Relaxed structures from a DFT study of a free-standing (110) film of 4 cation layers cut from tetragonal (P42/nmc) HfO2; indexed on a 3.6 × 3.6 × 5.2 Å cell, with 2 H2O taken up on each face per 26 Å² cell

They can include metastable forms, forms that only their symmetry keeps from distorting, and reference structures, such as a clean host or a free molecule. Many lattices were held, and may come from another functional. Learned potentials proposed many of the starting structures, and made any amorphous part.

A film (8 H, 8 Hf and 20 O atoms), relaxed in r2SCAN+rVV10:
36
Lattice="5.0421 0 0 0 5.1571 0 0 0 25.7" pbc="T T F"
H 3.74 1.346 7.017
H 3.839 3.924 7.017
H 0.271 0.173 7.747
H 2.266 2.752 7.746
O 3.466 1.695 7.869
O 4.113 4.273 7.869
O 0.933 0.874 7.964
O 1.604 3.452 7.964
Hf 0.045 2.555 9.072
Hf 2.492 5.134 9.072
O 3.873 1.044 10.268
O 1.356 1.52 10.341
O 3.705 3.622 10.269
O 1.18 4.098 10.34
Hf 5.038 0.024 11.594
Hf 2.54 2.602 11.594
O 3.798 1.539 12.824
O 3.781 4.118 12.825
O 1.259 1.043 12.876
O 1.277 3.622 12.874
Hf 0.019 2.56 14.106
Hf 2.517 5.137 14.105
O 3.7 1.063 15.359
O 1.183 1.539 15.432
O 3.876 3.642 15.359
O 1.351 4.117 15.43
Hf 5.012 0.028 16.628
Hf 2.564 2.607 16.628
O 4.123 1.709 17.736
O 3.453 4.288 17.736
O 1.59 0.888 17.832
O 0.943 3.467 17.83
H 4.786 2.41 17.953
H 2.79 4.989 17.953
H 1.316 1.237 18.683
H 1.217 3.816 18.682
